Relaxed structures: YOI on Cu2WS4

In the stack, the two sheets are strained by up to about 3% to share a cell.

The stack (Cu10I18O18S20W5Y18), relaxed in r2SCAN+rVV10:
89
Lattice="11.9118 0 0 0 11.9118 0 0 0 26.1135" pbc="T T F"
S 1.72 0.58 6.98
S 5.429 1.81 6.987
S 8.862 2.956 6.987
S 0.66 4.193 6.989
S 4.101 5.333 6.986
S 7.811 6.577 6.986
S 11.252 7.718 6.987
S 3.049 8.954 6.985
S 6.484 10.103 6.986
S 10.187 11.336 6.979
Cu 5.957 0 8.289
W 11.911 0 8.278
Cu 9.528 1.185 8.285
Cu 1.181 2.384 8.293
W 7.147 2.38 8.296
Cu 4.769 3.574 8.297
W 2.381 4.766 8.292
Cu 8.334 4.766 8.293
Cu 0.001 5.956 8.296
Cu 3.579 7.145 8.289
W 9.532 7.144 8.291
Cu 7.143 8.337 8.294
W 4.764 9.533 8.291
Cu 10.728 9.527 8.286
Cu 2.383 10.727 8.279
S 7.719 0.66 9.601
S 11.33 1.712 9.591
S 2.95 3.052 9.604
S 6.579 4.093 9.615
S 10.103 5.429 9.603
S 1.813 6.485 9.599
S 5.334 7.824 9.612
S 8.962 8.858 9.601
S 0.579 10.191 9.575
S 4.191 11.255 9.592
I 4.292 2.146 13.142
I 8.26 2.165 13.142
I 0.302 6.125 13.146
I 4.276 6.118 13.133
I 8.247 6.132 13.133
I 8.244 10.107 13.148
I 0.324 2.161 13.161
I 0.303 10.095 13.178
I 4.278 10.083 13.156
Y 2.295 4.141 15.05
Y 6.267 4.141 15.048
Y 6.265 8.111 15.049
Y 2.296 0.17 15.053
Y 6.266 0.17 15.051
Y 10.235 0.171 15.053
Y 10.236 4.141 15.05
Y 2.296 8.111 15.052
Y 10.236 8.11 15.052
O 0.31 0.171 16.12
O 4.281 0.17 16.119
O 8.251 0.171 16.119
O 2.296 2.156 16.119
O 6.267 2.156 16.118
O 10.236 2.157 16.118
O 0.31 4.142 16.12
O 4.281 4.14 16.117
O 8.251 4.142 16.119
O 2.296 6.125 16.118
O 6.266 6.125 16.117
O 10.235 6.126 16.119
O 0.311 8.11 16.12
O 4.281 8.11 16.119
O 8.25 8.112 16.117
O 2.296 10.096 16.121
O 6.266 10.096 16.119
O 10.235 10.096 16.12
Y 0.31 2.156 17.187
Y 4.281 2.156 17.187
Y 8.251 2.156 17.187
Y 0.31 6.126 17.187
Y 4.281 6.125 17.187
Y 8.251 6.126 17.187
Y 0.31 10.096 17.186
Y 4.281 10.096 17.187
Y 8.251 10.096 17.187
I 2.296 0.17 19.089
I 6.266 0.17 19.089
I 10.236 0.169 19.089
I 2.296 4.141 19.09
I 6.266 4.141 19.09
I 10.236 4.141 19.089
I 2.296 8.111 19.089
I 6.266 8.111 19.089
I 10.236 8.111 19.09
